Relaxed point defects in K2BeP2 (Cmc21)

Each is one defect in a periodic cell, named by the atoms that it adds and removes. Nearby atoms may have rearranged, and its site needn't be the most stable one. Unless it was free, the lattice is the bulk crystal's, which may come from another functional.

One P vacancy (Be10K20P19, charge -3), relaxed in r2SCAN+rVV10:
49
Lattice="-9.5729 0 0 0 8.8598 -5.3339 -4.7865 -4.4299 -10.6678" pbc="T T T"
P -4.8 3.72 -15.29
K -11.709 3.335 -13.411
K -7.394 3.314 -13.376
P -4.748 1.409 -12.704
P -9.545 0.967 -12.349
P -4.746 5.16 -12.234
Be -9.585 -1.05 -11.79
Be -4.762 3.11 -11.584
K -7.666 5.33 -10.752
K -7.464 -3.326 -10.744
K -11.815 -3.244 -10.718
P -9.521 2.459 -10.699
K -11.431 5.33 -10.721
K -6.629 0.755 -10.38
K -12.413 0.867 -10.387
P -9.573 -1.008 -9.732
P -4.798 3.43 -9.52
Be -9.545 1.013 -9.183
Be -4.844 -3.32 -8.961
Be -4.782 5.439 -8.998
P -9.599 -2.544 -8.11
P -9.553 6.504 -8.111
K -11.477 3.483 -8.02
K -7.674 3.49 -8.02
K -12.527 -1.024 -7.779
P -4.799 1.951 -7.801
K -6.684 -1.041 -7.739
P -9.583 0.923 -7.15
P -4.755 5.415 -6.928
Be -9.594 8.23 -6.675
Be -9.6 -1.114 -6.58
Be -4.795 3.424 -6.341
P -9.572 2.481 -5.568
P -4.77 -2.085 -5.271
K -6.709 1.021 -5.28
K -2.867 1.045 -5.288
K -7.818 5.593 -5.299
K -1.734 5.592 -5.318
P -4.769 6.958 -5.312
P -9.527 -0.992 -4.542
P -4.821 3.532 -4.296
Be -9.587 1.039 -4.018
Be -4.782 5.541 -3.741
K -7.679 3.49 -2.762
K -1.94 3.539 -2.766
K -2.86 -0.941 -2.708
P -4.808 1.982 -2.691
K -6.675 -0.942 -2.648
P -9.65 1.28 -2.045

One P vacancy (Be10K20P19, charge -2, atomic moments summing to 0.5 μB), loosely relaxed in r2SCAN+rVV10:
49
Lattice="-9.5729 0 0 0 8.8598 -5.3339 -4.7865 -4.4299 -10.6678" pbc="T T T"
P -4.795 3.726 -15.231
K -11.656 3.366 -13.377
K -7.474 3.355 -13.363
P -4.778 1.47 -12.78
P -9.549 0.958 -12.34
P -4.761 5.211 -12.206
Be -9.572 -1.06 -11.786
Be -4.782 3.141 -11.6
K -11.714 -3.313 -10.71
K -7.477 -3.341 -10.743
P -9.554 2.457 -10.69
K -11.448 5.339 -10.684
K -7.687 5.341 -10.711
K -12.419 0.87 -10.462
K -6.684 0.819 -10.443
P -9.585 -1.006 -9.718
P -4.8 3.436 -9.537
Be -9.566 1.015 -9.159
Be -4.792 5.447 -8.998
Be -4.82 -3.379 -8.901
P -9.583 -2.539 -8.087
P -9.558 6.492 -8.071
K -11.475 3.47 -8.003
K -7.681 3.474 -8.004
P -4.792 1.951 -7.854
K -12.482 -1.021 -7.806
K -6.698 -1.025 -7.781
P -9.576 0.917 -7.119
P -4.766 5.405 -6.932
Be -9.575 8.182 -6.646
Be -9.586 -1.115 -6.544
Be -4.791 3.407 -6.352
P -9.573 2.465 -5.526
P -4.785 -2.054 -5.262
K -6.709 1.019 -5.279
K -2.875 1.025 -5.297
K -7.796 5.582 -5.318
K -1.757 5.577 -5.304
P -4.78 6.942 -5.312
P -9.568 -0.992 -4.498
P -4.803 3.514 -4.3
Be -9.576 1.032 -3.961
Be -4.786 5.523 -3.74
K -7.651 3.479 -2.783
K -1.919 3.489 -2.79
K -6.676 -0.938 -2.662
K -2.875 -0.948 -2.691
P -4.791 1.972 -2.688
P -9.574 1.266 -1.969
